Relaxed point defects in Ba2YBiO6 (C2/m)

Each is one defect in a periodic cell, named by the atoms that it adds and removes. Nearby atoms may have rearranged, and its site needn't be the most stable one. Unless it was free, the lattice is the bulk crystal's, which may come from another functional.

O in place of one Bi atom (Ba12Bi5O37Y6, charge +1, atomic moments summing to 1.8 μB), loosely relaxed in r2SCAN:
60
Lattice="10.5083 0 -0.0002 5.2541 -9.1033 -0.0001 -3.4422 0 -9.9501" pbc="T T T"
O 3.797 -3.042 -8.918
O 3.66 -8.978 -8.827
Ba 3.468 -0.163 -8.778
O 9.127 -6.39 -8.73
O 6.325 -7.634 -8.554
Ba 3.375 -6.036 -8.599
Ba 8.936 -3.153 -8.592
O 0.991 -1.47 -8.6
O 11.191 -7.545 -8.521
O 1.059 -4.504 -8.54
O 6.439 -4.516 -8.533
O 6.327 -1.531 -8.542
O 10.2 -6.741 -7.782
Bi 5.282 -9.088 -7.455
Bi 5.345 -3.044 -7.466
O 9.621 -7.601 -6.749
O 4.334 -4.529 -6.393
O 4.305 -1.565 -6.36
O -0.944 -1.487 -6.351
Ba 12.314 -9.075 -6.251
O 4.272 -7.637 -6.326
Ba 1.742 -3.151 -6.27
Ba 7.076 -6.083 -6.247
O 9.526 -4.608 -6.249
O 1.656 -5.947 -6.066
O 6.871 -9.052 -6.05
O 6.89 -3.055 -6.026
Y 3.569 -6.045 -4.967
Y 8.792 -2.986 -4.912
Y 3.507 -0.081 -4.947
O 10.756 -9.03 -3.995
O 5.52 -6.065 -3.949
Ba 10.568 -6.028 -3.85
O 10.755 -3.039 -3.877
Ba 5.264 -9.079 -3.739
Ba 5.296 -3.045 -3.727
O 13.279 -7.571 -3.565
O 8.099 -7.502 -3.627
O 2.843 -4.484 -3.562
O 8.048 -1.436 -3.579
O 8.057 -4.547 -3.512
O 2.812 -1.516 -3.526
Bi 12.254 -9.071 -2.501
Bi 7.027 -6.068 -2.483
Bi 1.786 -3.046 -2.463
O 11.241 -7.624 -1.368
O 5.964 -7.547 -1.392
O 5.956 -4.603 -1.41
O 0.743 -1.54 -1.403
O 5.957 -1.465 -1.427
Ba 3.511 -6.061 -1.251
O 11.327 -4.558 -1.334
Ba 8.79 -3.047 -1.251
Ba 3.486 -0.002 -1.216
O 8.541 -0.02 -1.063
O 8.504 -6.069 -0.977
O 3.291 -3.027 -1.018
Y 10.417 -6.098 -0.023
Y 5.262 -3.041 -0.023
Y 10.498 -0.068 -0.046

O in place of one Bi atom (Ba12Bi5O37Y6, charge +3), loosely relaxed in r2SCAN:
60
Lattice="10.5083 0 -0.0002 5.2541 -9.1033 -0.0001 -3.4422 0 -9.9501" pbc="T T T"
O 3.584 -3.258 -8.76
Ba 8.687 -2.789 -8.82
O -1.579 -0.012 -8.795
O 6.299 -7.62 -8.696
Ba 3.549 -6.104 -8.708
O 0.504 -4.582 -8.691
O 6.103 -1.587 -8.747
Ba 3.519 -0.13 -8.705
O 1.019 -1.499 -8.557
O 6.338 -4.561 -8.509
O 11.462 -7.636 -8.183
O 9.74 -5.017 -8.086
Bi 5.334 -9.067 -7.475
Bi 5.258 -3.059 -7.477
O 10.949 -6.775 -7.121
O 9.617 -4.455 -6.755
O 4.351 -7.549 -6.418
O 4.269 -1.54 -6.407
O 10.045 -7.549 -6.281
O 1.55 -6.301 -6.304
Ba 1.743 -3.06 -6.278
O 7.001 -8.874 -6.2
Ba 6.948 -6.045 -6.195
O 4.355 -4.523 -6.248
O -0.799 -1.401 -6.191
O 6.887 -2.914 -6.146
Ba 7.132 -0.154 -6.115
Y 3.537 -6.121 -4.976
Y 8.77 -3.041 -5.01
Y 3.512 -0.074 -4.951
O 5.344 -6.252 -3.809
O 7.871 -4.672 -3.815
O 10.601 -3.31 -3.819
Ba 5.24 -3.053 -3.751
O 2.515 -1.607 -3.843
Ba 0.021 -0.018 -3.765
O 13.109 -7.683 -3.749
Ba 10.528 -6.114 -3.693
O 5.357 -0.181 -3.745
O 8.036 -7.579 -3.569
O 2.688 -4.595 -3.627
O 8.025 -1.53 -3.557
Bi 6.992 -6.072 -2.511
Bi 1.737 -3.051 -2.533
Bi 7.012 -0.007 -2.463
O 11.321 -7.543 -1.374
Ba 3.501 -6.058 -1.375
O 5.963 -4.569 -1.436
O 0.716 -1.523 -1.443
Ba 8.784 -9.083 -1.257
Ba 8.694 -3.017 -1.266
O 3.408 -2.791 -1.308
O 6.114 -7.465 -1.197
O 8.629 -5.872 -1.188
O 11.51 -4.486 -1.173
O 6.188 -1.45 -1.174
O 13.878 -8.87 -1.122
Y 10.405 -6.019 -0.071
Y 10.501 -0.023 -0.052
Y 5.18 -3.032 -0.033

O in place of one Bi atom (Ba12Bi5O37Y6, charge -1, atomic moments summing to 1.9 μB), loosely relaxed in r2SCAN:
60
Lattice="10.5083 0 -0.0002 5.2541 -9.1033 -0.0001 -3.4422 0 -9.9501" pbc="T T T"
O 8.833 -6.07 -8.928
O 3.771 -2.996 -8.933
O 3.68 -8.973 -8.849
O 1.112 -4.623 -8.787
Ba 3.464 -0.048 -8.71
O 6.32 -7.697 -8.646
Ba 3.371 -6.043 -8.596
Ba 8.957 -3.328 -8.552
O 6.377 -1.616 -8.587
O 0.988 -1.516 -8.552
O 6.288 -4.56 -8.508
O 11.27 -7.747 -8.331
Bi 5.293 -9.094 -7.466
O 10.526 -6.884 -7.471
Bi 5.294 -3.029 -7.466
O 9.771 -7.664 -6.546
O 4.296 -7.621 -6.356
O 4.237 -4.476 -6.365
Ba 1.589 -3.358 -6.411
O 4.298 -1.519 -6.405
Ba 7.246 -6.046 -6.338
O -0.943 -1.442 -6.309
O 9.511 -4.561 -6.201
Ba 7.118 -0.032 -6.201
O 6.91 -8.957 -6.089
O 1.744 -6.08 -5.986
O 6.819 -3.011 -5.999
Y 3.527 -0.078 -4.959
Y 3.622 -6.06 -4.927
Y 8.783 -3.034 -4.937
O 10.781 -9.076 -4.004
O 5.617 -6.08 -4.041
O 10.797 -3.011 -3.957
Ba 10.54 -6.021 -3.895
Ba 5.291 -9.083 -3.779
Ba 5.27 -3.022 -3.742
O 8.099 -7.552 -3.568
O 13.378 -7.632 -3.561
O 8.111 -4.568 -3.486
O 2.832 -4.532 -3.501
O 2.841 -1.527 -3.543
O 8.054 -1.464 -3.514
Bi 12.27 -9.052 -2.487
Bi 7.015 -6.058 -2.491
Bi 1.762 -3.022 -2.488
O 11.195 -7.554 -1.488
O 5.965 -4.501 -1.545
O 0.708 -1.464 -1.5
O 5.906 -7.499 -1.371
O 11.181 -4.462 -1.398
O 5.939 -1.396 -1.406
Ba 8.737 -9.089 -1.219
Ba 8.753 -3.033 -1.244
Ba 3.49 -6.016 -1.066
O 13.752 -9.054 -0.965
O 3.234 -2.966 -1.019
O 8.417 -6.061 -0.945
Y 10.409 -6.067 -0.053
Y 5.244 -3.036 -0.041
Y 10.505 -0.079 -0.031

O in place of one Bi atom (Ba12Bi5O37Y6, charge -3), loosely relaxed in r2SCAN:
60
Lattice="10.5083 0 -0.0002 5.2541 -9.1033 -0.0001 -3.4422 0 -9.9501" pbc="T T T"
O 3.82 -3.105 -9.006
O -1.443 -0.355 -8.919
O 6.108 -7.684 -8.789
O 8.737 -6.303 -8.814
Ba 8.852 -8.944 -8.655
O 11.856 -7.671 -8.702
Ba 3.374 -6.058 -8.685
O 1.101 -4.494 -8.716
Ba 8.915 -3.257 -8.668
O 6.295 -1.628 -8.618
O 6.335 -4.53 -8.458
O 1.185 -1.483 -8.433
Bi 5.312 -9.076 -7.486
Bi 5.24 -3.031 -7.462
O 10.749 -6.442 -6.661
O 4.162 -7.586 -6.503
O 4.231 -1.454 -6.492
Ba 12.275 -9.032 -6.411
Ba 7.417 -5.96 -6.383
O 4.106 -4.475 -6.401
O 9.395 -4.249 -6.393
Ba 1.494 -3.357 -6.375
O -0.834 -1.321 -6.159
O 6.937 -8.76 -6.135
O 9.886 -7.489 -6.105
O 11.977 -6.301 -5.857
O 6.704 -2.897 -5.95
Y 8.719 -2.939 -4.952
Y 3.546 -0.026 -4.973
Y 3.599 -6.086 -4.95
O 5.573 -6.137 -4.094
O 5.512 -0.132 -3.961
O 10.714 -3.185 -3.918
Ba 5.299 -9.073 -3.783
Ba 10.468 -5.993 -3.669
Ba 5.221 -3 -3.702
O 2.735 -1.516 -3.652
O 13.354 -7.634 -3.61
O 8.148 -7.526 -3.565
O 7.996 -4.55 -3.608
O 2.813 -4.499 -3.631
O 8.138 -1.442 -3.425
Bi 12.286 -9.043 -2.492
Bi 6.991 -6.056 -2.542
Bi 1.776 -3.052 -2.529
O 0.671 -1.559 -1.591
O 6.086 -7.622 -1.479
O 11.124 -7.572 -1.526
O 5.902 -4.567 -1.515
O 6.001 -1.41 -1.408
O 11.294 -4.481 -1.325
Ba 8.777 -3.023 -1.27
Ba 3.502 0 -1.253
O 8.487 -5.915 -1.089
O 3.319 -2.878 -1.121
O 13.756 -9.001 -0.976
Ba 3.558 -6.138 -0.624
Y 10.443 -6.063 -0.005
Y 5.274 -2.98 -0.013
Y 0.046 -0.094 -0.036

O in place of one Bi atom (Ba12Bi5O37Y6, charge -5), loosely relaxed in r2SCAN:
60
Lattice="10.5083 0 -0.0002 5.2541 -9.1033 -0.0001 -3.4422 0 -9.9501" pbc="T T T"
O 8.771 -5.991 -8.963
O 3.798 -2.987 -8.978
O -1.425 -0.102 -8.989
O 1.167 -4.529 -8.8
Ba 3.546 -0.023 -8.806
O 6.368 -7.766 -8.702
O 11.734 -7.637 -8.719
O 6.354 -1.637 -8.651
Ba 3.306 -6.035 -8.63
O 6.249 -4.547 -8.555
Ba 8.915 -3.255 -8.634
O 1.063 -1.547 -8.46
Bi 5.29 -9.091 -7.472
Bi 5.295 -3.03 -7.479
O 9.42 -7.921 -6.79
O 4.268 -7.513 -6.548
Ba 7.504 -6.015 -6.483
Ba 12.078 -8.625 -6.379
O 4.214 -4.431 -6.366
O 9.531 -4.273 -6.395
Ba 1.58 -3.425 -6.431
O 4.268 -1.556 -6.443
O -1.077 -1.265 -6.245
O 6.777 -9.01 -5.983
O 6.798 -3.069 -6.007
O 1.791 -6 -5.897
O 9.637 -7.207 -5.538
Y 3.65 -6.051 -4.966
Y 8.77 -2.964 -4.993
Y 3.501 -0.048 -4.994
O 5.691 -6.061 -4.116
O 10.812 -3.04 -3.984
O 5.516 -0.214 -3.966
Ba 5.288 -9.08 -3.755
Ba 10.733 -5.882 -3.798
Ba 5.285 -3.016 -3.79
O 13.395 -7.743 -3.706
O 8.224 -4.662 -3.588
O 2.913 -1.648 -3.611
O 7.944 -7.792 -3.383
O 2.871 -4.602 -3.407
O 8.051 -1.601 -3.378
Bi 12.286 -9.081 -2.544
Bi 7.037 -6.077 -2.542
Bi 1.806 -3.026 -2.508
O 11.239 -7.513 -1.58
O 6.055 -4.431 -1.598
O 0.758 -1.466 -1.598
O 5.89 -7.469 -1.444
O 11.163 -4.394 -1.377
O 5.957 -1.306 -1.322
Ba 3.52 -0.008 -1.262
Ba 8.776 -3.059 -1.245
O 13.785 -9.061 -1.056
O 8.431 -6.046 -0.999
O 3.273 -2.9 -1.021
Ba 3.553 -6.092 -0.734
Y 10.441 -6.075 -0.054
Y 5.273 -2.999 -0.059
Y 0.039 -0.035 -0.038

O in place of one Bi atom (Ba12Bi5O37Y6, charge -7, atomic moments summing to 1.9 μB), loosely relaxed in r2SCAN:
60
Lattice="10.5083 0 -0.0002 5.2541 -9.1033 -0.0001 -3.4422 0 -9.9501" pbc="T T T"
Y 1.832 -2.969 -9.946
O 8.819 -6.076 -9.067
O 3.844 -3.086 -8.976
O -1.386 -0.02 -9.012
O 1.158 -4.521 -8.682
Ba 8.976 -8.771 -8.558
O 11.691 -7.636 -8.647
Ba 8.903 -3.353 -8.606
O 6.42 -7.7 -8.522
Ba 3.281 -6.046 -8.548
O 6.406 -1.597 -8.528
O 6.343 -4.557 -8.436
O 1.191 -1.499 -8.408
O 10.57 -6.049 -7.469
Bi 5.289 -3.024 -7.455
Bi 0.05 -0.017 -7.467
O 4.24 -7.6 -6.495
O 4.182 -1.53 -6.479
Ba 7.331 -6.094 -6.378
O 4.19 -4.456 -6.385
Ba 1.641 -3.353 -6.352
O -1.122 -1.421 -6.437
Ba 12.182 -8.762 -6.334
O 9.383 -4.49 -6.299
O 9.471 -7.616 -6.236
O 6.75 -9.067 -5.928
O 6.722 -3.007 -5.926
O 1.779 -6.038 -5.844
Y 8.742 -2.975 -4.976
Y 3.507 -0.058 -4.969
Y 3.694 -6.069 -4.904
O 5.788 -6.124 -4.157
O 10.759 -2.991 -4.219
O 5.558 -0.017 -4.134
Ba 10.483 -6.043 -4.012
Ba 5.255 -2.987 -3.675
Ba 0.019 -0.084 -3.708
O 13.59 -7.675 -3.59
O 8.16 -7.573 -3.462
O 8.135 -4.573 -3.469
O 3.017 -1.501 -3.474
O 3.251 -4.676 -3.365
O 8.161 -1.545 -3.444
Bi 12.279 -9.032 -2.493
Bi 7.023 -6.079 -2.489
Bi 1.766 -3.129 -2.486
O 10.972 -7.528 -1.566
O 5.876 -7.564 -1.522
O 5.932 -4.556 -1.494
O 0.529 -1.468 -1.544
O 5.875 -1.489 -1.461
O 10.811 -4.529 -1.419
Ba 8.771 -2.973 -1.263
Ba 3.528 -0.066 -1.293
Ba 3.559 -6.069 -0.955
O 13.749 -9.02 -0.839
O 8.266 -6.146 -0.825
O 3.265 -2.898 -0.766
Y 10.354 -6.082 -0.062
Y 0.046 -0.055 -0.013

O in place of one Bi atom (Ba12Bi5O37Y6, charge +2, atomic moments summing to 0.9 μB), loosely relaxed in r2SCAN:
60
Lattice="10.5083 0 -0.0002 5.2541 -9.1033 -0.0001 -3.4422 0 -9.9501" pbc="T T T"
O 3.615 -3.316 -8.768
Ba 8.688 -2.819 -8.829
O 6.114 -1.63 -8.775
O -1.564 -0.073 -8.826
O 6.336 -7.648 -8.674
Ba 3.335 -6.133 -8.657
Ba 3.605 -0.002 -8.681
O 11.367 -7.6 -8.644
O 0.592 -4.576 -8.604
O 6.431 -4.568 -8.483
O 1.052 -1.515 -8.522
O 9.976 -5.111 -7.925
Bi 5.318 -9.085 -7.477
Bi 5.285 -3.076 -7.488
O 11.028 -6.995 -6.988
O 9.746 -4.431 -6.736
O 4.283 -7.559 -6.463
O 4.291 -1.52 -6.44
O 9.554 -7.399 -6.257
Ba 6.964 -6.086 -6.196
O 1.6 -5.944 -6.191
O 4.416 -4.484 -6.202
Ba 1.803 -3.029 -6.232
O 6.927 -2.888 -6.176
O -0.845 -1.422 -6.215
Ba 7.071 -0.087 -6.223
O 6.904 -8.924 -6.117
Y 3.518 -6.096 -4.989
Y 8.753 -2.999 -4.973
Y 3.512 -0.029 -4.974
O 13.088 -7.682 -3.787
O 5.359 -6.296 -3.821
Ba 10.529 -6.125 -3.84
O 7.856 -4.662 -3.819
O 10.613 -3.323 -3.819
Ba 5.235 -3.052 -3.753
O 2.563 -1.613 -3.781
O 5.37 -0.186 -3.786
Ba 0.018 -0.02 -3.74
O 2.762 -4.574 -3.563
O 8.013 -1.541 -3.563
O 8.054 -7.588 -3.518
Bi 6.981 -6.074 -2.516
Bi 1.748 -3.07 -2.508
Bi 7.003 0.001 -2.497
O 11.306 -7.563 -1.38
O 5.911 -4.583 -1.439
O 0.697 -1.576 -1.443
Ba 8.751 -9.096 -1.269
Ba 3.513 -6.104 -1.334
Ba 8.71 -3.004 -1.264
O 13.898 -8.93 -1.23
O 6.151 -7.514 -1.242
O 8.575 -5.824 -1.159
O 3.385 -2.799 -1.209
O 6.19 -1.446 -1.203
O 11.542 -4.521 -1.135
Y 10.353 -6.039 -0.093
Y 15.728 -9.101 -0.044
Y 5.23 -2.98 -0.043

O in place of one Bi atom (Ba12Bi5O37Y6, charge +4, atomic moments summing to 0.9 μB), loosely relaxed in r2SCAN:
60
Lattice="10.5083 0 -0.0002 5.2541 -9.1033 -0.0001 -3.4422 0 -9.9501" pbc="T T T"
Ba 8.627 -2.736 -8.869
O 6.095 -1.582 -8.752
O -1.608 -0.027 -8.778
O 6.26 -7.622 -8.688
Ba 3.598 -6.121 -8.72
O 3.584 -3.26 -8.745
Ba 3.521 -0.134 -8.703
O 0.528 -4.623 -8.632
O 0.992 -1.532 -8.565
O 6.368 -4.558 -8.52
O 11.445 -7.638 -8.213
O 9.851 -4.982 -8.012
Bi 5.322 -9.093 -7.476
Bi 5.274 -3.068 -7.479
O 10.927 -6.802 -7.151
O 9.736 -4.488 -6.749
O 4.341 -7.592 -6.384
O 4.301 -1.557 -6.375
O 10.005 -7.549 -6.324
O 1.502 -6.292 -6.338
O 4.376 -4.543 -6.26
O 7.007 -8.93 -6.216
Ba 6.89 -6.067 -6.169
Ba 1.813 -2.978 -6.227
O 6.94 -2.94 -6.189
O -0.797 -1.461 -6.217
Ba 7.123 -0.157 -6.131
Y 3.519 -6.118 -4.99
Y 8.742 -2.991 -4.936
Y 3.52 -0.064 -4.942
O 13.08 -7.651 -3.751
O 5.316 -6.241 -3.798
O 7.85 -4.662 -3.821
O 10.592 -3.304 -3.804
Ba 5.231 -3.053 -3.764
O 2.531 -1.583 -3.795
Ba 0.026 -0.004 -3.756
Ba 10.518 -6.112 -3.659
O 2.683 -4.565 -3.664
O 5.354 -0.169 -3.739
O 8.02 -7.561 -3.601
O 8.021 -1.505 -3.55
Bi 12.261 -9.085 -2.466
Bi 6.985 -6.068 -2.517
Bi 1.732 -3.055 -2.524
O 11.308 -7.553 -1.358
Ba 3.506 -6.05 -1.446
O 5.962 -4.574 -1.423
O 0.711 -1.534 -1.419
Ba 8.757 -9.082 -1.264
Ba 8.705 -3.013 -1.255
O 3.394 -2.834 -1.267
O 6.131 -7.475 -1.208
O 8.632 -5.866 -1.21
O 11.522 -4.507 -1.168
O 6.2 -1.444 -1.189
O 13.879 -8.852 -1.144
Y 15.736 -9.1 -0.062
Y 10.393 -6.035 -0.079
Y 5.228 -2.988 -0.071

O in place of one Bi atom (Ba12Bi5O37Y6, charge -2, atomic moments summing to 0.9 μB), loosely relaxed in r2SCAN:
60
Lattice="10.5083 0 -0.0002 5.2541 -9.1033 -0.0001 -3.4422 0 -9.9501" pbc="T T T"
O 3.811 -3.095 -8.986
O -1.473 -0.308 -8.895
O 6.107 -7.685 -8.783
O 8.743 -6.293 -8.81
Ba 8.839 -8.948 -8.69
Ba 3.388 -6.038 -8.692
O 1.114 -4.51 -8.708
O 11.758 -7.691 -8.61
Ba 8.931 -3.277 -8.629
O 6.322 -1.653 -8.641
O 6.321 -4.551 -8.45
O 1.167 -1.477 -8.451
Bi 5.305 -9.081 -7.483
Bi 5.255 -3.029 -7.474
O 10.757 -6.447 -6.799
O 4.157 -7.59 -6.488
O 4.283 -1.425 -6.49
Ba 7.354 -5.984 -6.372
O 4.13 -4.455 -6.373
Ba 1.546 -3.296 -6.375
O 9.485 -4.403 -6.298
Ba 7.051 -0.002 -6.346
O 9.912 -7.418 -6.176
O -0.835 -1.377 -6.193
O 6.934 -8.777 -6.133
O 11.918 -6.239 -5.976
O 6.762 -2.928 -5.989
Y 3.535 -0.033 -4.959
Y 3.611 -6.078 -4.942
Y 8.749 -2.977 -4.943
O 5.557 -6.169 -4.07
O 5.501 -0.131 -3.969
O 10.715 -3.157 -3.896
Ba 5.282 -9.083 -3.76
O 13.287 -7.651 -3.692
Ba 5.247 -3.008 -3.705
O 2.741 -1.531 -3.663
O 8.141 -7.52 -3.572
Ba 10.48 -5.976 -3.649
O 7.978 -4.551 -3.608
O 2.783 -4.508 -3.634
O 8.115 -1.454 -3.469
Bi 12.281 -9.046 -2.5
Bi 6.988 -6.051 -2.527
Bi 1.771 -3.044 -2.511
O 0.684 -1.523 -1.574
O 11.136 -7.573 -1.523
O 5.9 -4.556 -1.52
O 6.079 -7.58 -1.407
O 6.015 -1.405 -1.397
O 11.3 -4.468 -1.308
Ba 8.778 -3.009 -1.262
Ba 8.749 -9.097 -1.237
O 8.498 -5.901 -1.096
O 3.308 -2.875 -1.104
O 13.785 -8.974 -1.019
Ba 3.524 -6.093 -0.665
Y 10.446 -6.06 -0.002
Y 5.272 -2.987 -0.012
Y 10.546 -0.085 -0.021

O in place of one Bi atom (Ba12Bi5O37Y6, charge -4, atomic moments summing to 0.9 μB), loosely relaxed in r2SCAN:
60
Lattice="10.5083 0 -0.0002 5.2541 -9.1033 -0.0001 -3.4422 0 -9.9501" pbc="T T T"
O 8.77 -5.977 -8.963
O 3.797 -2.958 -8.986
O -1.457 -0.038 -8.948
O 1.183 -4.557 -8.801
Ba 3.532 -0.028 -8.828
O 6.366 -7.763 -8.712
O 11.631 -7.69 -8.65
Ba 3.298 -6.065 -8.619
Ba 8.925 -3.261 -8.645
O 6.388 -1.661 -8.628
O 6.221 -4.569 -8.537
O 1.035 -1.553 -8.463
Bi 5.304 -9.079 -7.471
Bi 5.277 -3.034 -7.479
O 9.538 -7.874 -6.819
O 4.289 -7.518 -6.513
Ba 7.47 -5.989 -6.474
Ba 12.214 -8.809 -6.362
O 4.167 -4.438 -6.376
O 9.526 -4.275 -6.399
Ba 1.557 -3.431 -6.44
O 4.28 -1.544 -6.43
O -1.045 -1.257 -6.225
O 6.854 -8.97 -6.031
O 6.789 -3.059 -6.008
O 1.726 -6.093 -5.875
O 9.717 -7.163 -5.642
Y 3.63 -6.059 -4.958
Y 8.771 -2.973 -4.987
Y 3.536 -0.06 -4.979
O 5.662 -6.068 -4.11
O 10.803 -3.023 -3.975
O 5.541 -0.158 -3.997
Ba 5.306 -9.085 -3.773
Ba 5.279 -3.01 -3.783
O 13.431 -7.734 -3.663
Ba 10.692 -5.901 -3.74
O 8.199 -4.653 -3.595
O 2.893 -1.614 -3.602
O 8.015 -7.713 -3.444
O 2.841 -4.589 -3.441
O 8.031 -1.58 -3.409
Bi 12.292 -9.073 -2.534
Bi 7.024 -6.064 -2.542
Bi 1.794 -3.022 -2.507
O 11.252 -7.514 -1.559
O 6.035 -4.433 -1.601
O 0.766 -1.449 -1.579
O 5.91 -7.481 -1.421
O 11.155 -4.397 -1.39
Ba 8.772 -3.052 -1.262
O 5.929 -1.304 -1.347
Ba 8.758 -9.088 -1.248
O 8.425 -6.042 -1.013
O 3.269 -2.92 -1.035
O 8.533 0 -1.041
Ba 3.522 -6.091 -0.767
Y 5.265 -3.006 -0.056
Y 10.433 -6.066 -0.048
Y 0.026 -0.054 -0.026

Ba in place of one O atom (Ba13Bi6O35Y6, charge +2), loosely relaxed in r2SCAN:
60
Lattice="10.5083 0 -0.0002 5.2541 -9.1033 -0.0001 -3.4422 0 -9.9501" pbc="T T T"
Ba -1.007 -0.894 -9.317
O 5.829 -7.856 -9.225
O 3.838 -3.149 -8.972
O 8.928 -6.322 -8.809
Ba 3.402 -0.078 -8.78
Ba 3.594 -5.984 -8.734
O 0.892 -4.663 -8.656
O 6.472 -1.624 -8.618
O 11.774 -7.597 -8.467
Ba 8.606 -3.699 -8.515
O 1.254 -1.631 -8.459
O 6.244 -4.73 -8.414
Bi 5.298 -3.044 -7.479
Bi 10.592 -6.165 -7.444
Bi 5.564 -8.893 -7.01
O -1.079 -1.499 -6.581
O 4.004 -7.521 -6.506
O 4.185 -1.526 -6.53
O 9.647 -7.666 -6.4
O 9.511 -4.699 -6.284
O 4.302 -4.421 -6.242
Ba 1.777 -3.115 -6.25
Ba 7.052 -0.009 -6.184
O 6.848 -2.995 -6.071
Ba 7.109 -5.958 -5.955
O 1.574 -5.909 -6.011
O 6.811 -8.673 -5.406
Y 3.521 -6.05 -4.971
Y 8.81 -2.96 -5.004
Y 3.596 -0.031 -5.042
O 10.708 -3.046 -3.858
O 5.476 -0.145 -3.94
O 5.423 -6.262 -3.807
O 13.263 -7.636 -3.655
Ba 10.572 -5.879 -3.745
O 7.818 -4.473 -3.672
Ba 5.291 -3.081 -3.745
O 8.282 -7.32 -3.626
O 2.775 -1.567 -3.62
O 8.144 -1.432 -3.569
Ba 5.241 -9.068 -3.485
O 2.823 -4.498 -3.463
Bi 12.286 -9.095 -2.565
Bi 7.03 -6.046 -2.475
Bi 1.769 -2.986 -2.446
Ba 9.059 -8.874 -1.786
O 11.286 -7.524 -1.573
O 5.874 -4.666 -1.407
O 0.691 -1.498 -1.354
O 6.097 -1.464 -1.383
Ba 3.405 -6.008 -1.272
Ba 8.781 -3.065 -1.321
O 6.324 -7.682 -1.215
O 8.631 -5.741 -1.197
O 11.373 -4.481 -1.248
O 13.711 -8.906 -1.049
O 3.248 -2.76 -0.931
Y 15.464 -9.042 -0.067
Y 10.408 -6.189 -0.03
Y 5.264 -3.058 -0.005

Ba in place of one O atom (Ba13Bi6O35Y6, charge +4), loosely relaxed in r2SCAN:
60
Lattice="10.5083 0 -0.0002 5.2541 -9.1033 -0.0001 -3.4422 0 -9.9501" pbc="T T T"
Y 1.81 -3.018 -9.943
Ba -1.245 -0.949 -9.449
O 5.775 -7.895 -8.924
O 3.763 -3.078 -8.882
O 8.912 -6.328 -8.76
Ba 3.562 -5.941 -8.71
O 6.46 -1.594 -8.655
Ba 3.505 -0.052 -8.698
O 0.859 -4.59 -8.634
O 11.765 -7.57 -8.495
O 6.217 -4.694 -8.494
Ba 8.63 -3.718 -8.458
O 1.149 -1.444 -8.359
Bi 5.329 -3.04 -7.478
Bi 10.618 -6.147 -7.433
Bi 5.517 -9.01 -7.165
O -1.06 -1.427 -6.623
O 4.179 -7.612 -6.49
O 4.282 -1.533 -6.466
O 9.754 -7.661 -6.341
O 9.558 -4.702 -6.24
O 4.386 -4.455 -6.229
Ba 1.866 -3.161 -6.189
Ba 7.016 -0.001 -6.177
O 1.677 -5.931 -6.077
O 6.932 -2.993 -6.122
Ba 7.094 -5.96 -5.979
O 6.908 -8.714 -5.814
Y 8.807 -2.99 -4.952
Y 3.626 -0.032 -5.032
Y 3.551 -6.056 -4.949
O 10.722 -3.102 -3.888
O 5.462 -0.171 -3.911
O 5.415 -6.259 -3.771
Ba 10.564 -5.947 -3.778
O 13.232 -7.637 -3.682
O 8.137 -7.399 -3.683
Ba 5.304 -3.074 -3.739
Ba 5.323 -9.054 -3.592
O 7.834 -4.494 -3.636
O 2.693 -1.522 -3.644
O 2.831 -4.478 -3.496
O 8.173 -1.425 -3.547
Bi 12.281 -9.095 -2.558
Bi 1.746 -2.992 -2.464
Bi 7.014 -6.061 -2.448
Ba 9.071 -8.865 -1.806
O 11.238 -7.537 -1.549
O 0.598 -1.505 -1.432
Ba 3.398 -5.971 -1.282
O 5.91 -4.639 -1.342
Ba 8.759 -3.101 -1.276
O 6.088 -1.453 -1.35
O 6.329 -7.718 -1.219
O 8.627 -5.891 -1.157
O 11.393 -4.499 -1.227
O 13.625 -8.805 -1.023
O 3.228 -2.701 -0.935
Y 15.382 -8.992 -0.119
Y 10.444 -6.172 -0.028

Ba in place of one O atom (Ba13Bi6O35Y6, charge +3, atomic moments summing to 0.9 μB), loosely relaxed in r2SCAN:
60
Lattice="10.5083 0 -0.0002 5.2541 -9.1033 -0.0001 -3.4422 0 -9.9501" pbc="T T T"
Y 1.812 -3.03 -9.943
Ba -1.16 -0.944 -9.419
O 5.83 -7.867 -9.048
O 3.792 -3.116 -8.913
O 8.918 -6.338 -8.767
Ba 3.58 -5.959 -8.713
Ba 3.452 -0.061 -8.725
O 0.852 -4.619 -8.649
O 6.461 -1.604 -8.639
O 11.784 -7.576 -8.483
O 6.227 -4.703 -8.462
Ba 8.619 -3.713 -8.453
O 1.194 -1.535 -8.433
Bi 5.314 -3.039 -7.472
Bi 10.612 -6.156 -7.433
Bi 5.511 -8.968 -7.129
O -1.096 -1.515 -6.606
O 4.09 -7.539 -6.48
O 4.234 -1.528 -6.495
O 9.761 -7.674 -6.344
O 9.523 -4.721 -6.247
O 4.351 -4.431 -6.223
Ba 1.824 -3.126 -6.22
Ba 7.04 -0.005 -6.178
O 1.636 -5.886 -6.051
O 6.884 -2.995 -6.084
Ba 7.082 -5.964 -5.979
O 6.897 -8.686 -5.706
Y 3.533 -6.042 -4.952
Y 8.804 -2.983 -4.97
Y 3.624 -0.031 -5.033
O 10.715 -3.102 -3.88
O 5.476 -0.192 -3.916
O 5.413 -6.273 -3.775
Ba 10.561 -5.932 -3.77
O 13.226 -7.631 -3.683
O 8.181 -7.376 -3.661
Ba 5.289 -3.077 -3.73
Ba 5.317 -9.056 -3.576
O 7.811 -4.487 -3.643
O 2.694 -1.518 -3.637
O 2.831 -4.474 -3.476
O 8.19 -1.42 -3.545
Bi 12.292 -9.093 -2.559
Bi 7.02 -6.058 -2.452
Bi 1.748 -2.985 -2.457
Ba 9.085 -8.859 -1.806
O 11.257 -7.528 -1.561
O 5.896 -4.66 -1.357
O 0.61 -1.504 -1.416
O 6.118 -1.462 -1.355
Ba 3.398 -5.976 -1.275
Ba 8.765 -3.087 -1.288
O 6.352 -7.72 -1.212
O 8.641 -5.831 -1.181
O 11.394 -4.49 -1.227
O 13.66 -8.81 -1.028
O 3.247 -2.712 -0.957
Y 15.414 -9.01 -0.1
Y 10.436 -6.176 -0.023
